Relaxed structures from a DFT study of C on O's site next to N on O's site in SiO2 (P3221)

They can include metastable forms, forms that only their symmetry keeps from distorting, and reference structures, such as a clean host or a free molecule. Many lattices were held, and may come from another functional. Learned potentials proposed many of the starting structures, and made any amorphous part.

A supercell with the defect (1 C, 1 N, 94 O and 48 Si atoms, charge +1), relaxed in r2SCAN:
144
Lattice="-12.2981 4.2602 0 -2.4596 -12.7805 0 7.3788 4.2602 10.8321" pbc="T T T"
Si -6.037 -10.513 0.019
Si -8.53 -6.294 0.028
Si -13.461 -6.202 0.02
Si -8.7 2.161 0.151
O -2.178 -6.2 0.358
O -4.697 -1.632 0.558
O -4.606 -10.252 0.708
O -7.081 -6.046 0.696
O -11.997 -5.95 0.655
O -9.509 -1.696 0.697
O -7.201 2.435 0.683
O -2.279 -2.575 0.924
O -12.069 2.261 0.873
O -7.091 -2.54 1.124
O -11.996 -2.363 1.138
O -4.664 1.849 1.131
O -2.124 -10.995 1.204
O -9.565 -6.783 1.17
O -4.603 -6.807 1.162
O -9.608 1.577 1.365
Si -1.227 -6.501 1.614
Si -3.668 -2.224 1.65
Si -3.578 -10.75 1.848
Si -6.053 -6.566 1.831
Si -11.023 -6.525 1.815
Si -8.514 -2.265 1.835
Si -6.115 2.012 1.806
Si -11.05 1.84 2.051
O -4.24 -3.606 2.25
O -11.611 -7.899 2.423
O -1.611 -7.847 2.419
O -6.545 0.597 2.446
O -6.582 -7.95 2.463
O -9.114 -3.623 2.472
O -1.617 0.638 2.484
O -1.431 -5.225 2.609
O 0.748 -3.752 2.888
O -3.49 -1.156 2.853
O -3.484 -9.615 3.005
O -5.912 -5.473 3.02
O -10.919 -5.443 3.018
O -8.375 -1.192 3.032
O -6.066 3.136 2.969
O 1.343 -1.193 3.093
Si -5.012 -4.23 3.511
Si -7.559 -8.526 3.618
Si -2.493 -8.502 3.605
Si -9.999 -4.283 3.647
Si -0.602 -4.295 3.616
Si -7.452 -0.014 3.632
Si -2.646 0.02 3.559
Si -10.002 4.247 3.644
O -3.626 1.173 4.116
O -8.456 -7.337 4.237
O -5.944 -3.134 4.22
O -1.398 -3.03 4.202
O -3.356 -7.32 4.31
O -10.993 -3.174 4.33
O -8.408 1.116 4.272
O 1.381 1.116 4.346
O -3.879 -4.728 4.585
O -1.532 -9.117 4.749
O -8.987 3.648 4.749
O -9.029 -4.851 4.809
O -6.475 -0.607 4.778
O -1.815 -0.551 4.83
O -4.195 3.63 4.807
C -0.493 -5.501 5.129
Si -3.393 -6.067 5.304
Si -8.46 -6.24 5.424
Si -6.104 -2.047 5.403
Si -1.287 -1.948 5.419
Si -3.648 2.215 5.357
Si -8.513 2.258 5.412
Si 1.362 2.276 5.468
Si 1.087 -6.544 5.65
N -1.575 -5.92 5.79
O 0.235 -1.834 5.94
O -6.946 -6.034 5.977
O -2.168 2.412 5.972
O -7.08 2.5 6.097
O 2.823 2.499 6.121
O 2.491 -5.941 6.152
O -4.734 -1.932 6.234
O -7.296 -2.544 6.36
O 2.707 -2.5 6.514
O -4.616 1.64 6.515
O -4.352 -6.411 6.561
O -2.196 -2.481 6.641
O 0.308 1.876 6.631
O -6.98 6.042 6.615
O 0.382 -7.276 6.928
Si 1.243 -2.258 7.139
Si -5.895 -6.411 7.151
Si -8.648 -2.258 7.169
Si -6.023 2.008 7.214
Si -1.204 1.972 7.192
Si 3.847 1.967 7.264
Si -1.063 -6.706 7.373
Si -3.635 -2.292 7.353
O -2.049 -7.864 7.81
O 3.179 -7.909 7.827
O 0.7 -3.646 7.78
O -1.661 0.563 7.836
O 3.281 0.567 7.842
O -3.844 4.94 7.791
O -6.582 0.691 7.95
O -3.968 -3.679 8.106
O 3.878 -5.432 8.323
O -5.99 -5.305 8.321
O 1.289 -1.108 8.272
O -5.8 3.211 8.263
O -1.03 -5.499 8.426
O -3.588 -1.108 8.442
O -1.303 3.076 8.381
O 3.924 3.02 8.493
Si -4.858 4.338 8.915
Si -0.119 -4.28 9.022
Si -7.575 0.005 9.016
Si -2.584 -0.001 9.045
Si 2.258 -0.007 8.959
Si -0.407 4.229 9.048
Si 2.376 -8.558 9.074
Si -5.079 -4.255 9.137
O -5.8 5.491 9.535
O 3.632 -3.194 9.561
O 1.352 1.167 9.593
O -1.065 -3.18 9.713
O -6.005 -3.046 9.67
O -3.471 1.172 9.701
O 1.434 -7.441 9.759
O -1.307 5.352 9.763
O 0.894 -4.887 10.114
O 3.118 -0.681 10.148
O 0.639 3.632 10.118
O -4.005 3.71 10.135
O -1.641 -0.654 10.184
O -6.683 -0.577 10.236
O 5.88 3.669 10.191
O -4.376 -4.975 10.4
Si 3.662 -2.078 10.727
Si 6.28 2.217 10.794
Si -3.556 2.327 10.823
Si 1.238 2.277 10.765
